Relaxed structures: InAs/AlAs0.3125Sb0.6875 on GaSb(001)

Each layer is strained to the substrate's lattice, and an alloy is one quasirandom cell.

A superlattice of the two layers (Al24As33In24Sb15), relaxed in r2SCAN:
96
Lattice="8.6394 0 0 0 8.6394 0 0 0 35.8966" pbc="T T T"
In 0.024 4.335 0.639
In 4.299 4.408 0.711
In 0.002 8.624 0.691
In 4.321 8.558 0.768
As 2.142 4.341 2.23
As 6.5 4.34 2.187
As 2.141 8.62 2.249
As 6.501 8.619 2.245
In 2.158 2.164 3.743
In 6.483 2.172 3.729
In 2.139 6.477 3.783
In 6.503 6.467 3.769
As 4.324 2.165 5.263
As 8.636 2.164 5.271
As 4.324 6.475 5.275
As 8.637 6.475 5.317
In 4.322 0.003 6.798
In 8.638 0.01 6.813
In 0 4.309 6.819
In 4.321 4.317 6.804
As 2.163 0.003 8.334
As 6.476 0.003 8.333
As 2.164 4.316 8.335
As 6.476 4.316 8.334
In 2.161 2.162 9.865
In 6.478 2.161 9.86
In 2.16 6.477 9.861
In 6.479 6.478 9.856
As 4.323 2.165 11.384
As 8.636 2.165 11.387
As 4.323 6.474 11.385
As 8.636 6.474 11.387
In 4.32 0.002 12.898
In 8.639 0 12.905
In 4.33 4.317 12.92
In 8.628 4.319 12.926
As 2.164 0.004 14.417
As 6.475 0.003 14.423
As 2.163 4.315 14.43
As 6.475 4.315 14.48
In 2.174 6.485 15.935
In 6.477 2.129 15.991
In 2.16 2.154 15.953
In 6.466 6.508 15.974
As 0.018 2.132 17.518
As 4.299 2.132 17.527
As 0.02 6.506 17.468
As 4.3 6.504 17.524
Al 0.009 4.344 18.724
Al 4.31 4.317 18.772
Al 0.091 8.611 18.838
Al 4.22 8.638 18.88
Sb 2.137 4.334 20.283
Sb 6.502 4.34 20.278
As 2.133 8.614 20.288
Sb 6.497 8.62 20.324
Al 2.058 2.057 21.684
Al 6.602 2.18 21.807
Al 2.146 6.569 21.765
Al 6.488 6.462 21.883
As 0.05 2.163 23.176
Sb 4.29 2.164 23.158
As 0.037 6.478 23.169
As 4.279 6.472 23.155
Al 0.11 4.331 24.542
Al 4.311 8.53 24.548
Al 0.015 8.633 24.479
Al 4.201 4.423 24.609
As 2.141 4.342 26.024
Sb 6.49 4.338 26.039
Sb 6.498 8.622 26.039
Sb 2.145 8.628 26.055
Al 2.16 2.279 27.465
Al 2.145 6.369 27.488
Al 6.476 2.15 27.583
Al 6.493 6.491 27.611
Sb 0.041 2.16 29.09
Sb 4.275 2.162 29.094
Sb 0.044 6.479 29.094
Sb 4.276 6.479 29.1
Al 0.005 4.332 30.62
Al 4.314 4.317 30.647
Al 4.181 0.002 30.688
Al 0.132 8.624 30.665
Sb 6.493 8.623 32.096
Sb 2.143 4.332 32.178
Sb 6.496 4.34 32.171
As 2.139 8.618 32.161
Al 2.053 2.049 33.572
Al 6.605 2.138 33.645
Al 6.479 6.508 33.722
Al 2.156 6.579 33.653
As 0.028 2.13 35.014
Sb 4.31 2.135 34.997
As 0.015 6.51 34.99
As 4.301 6.514 34.998
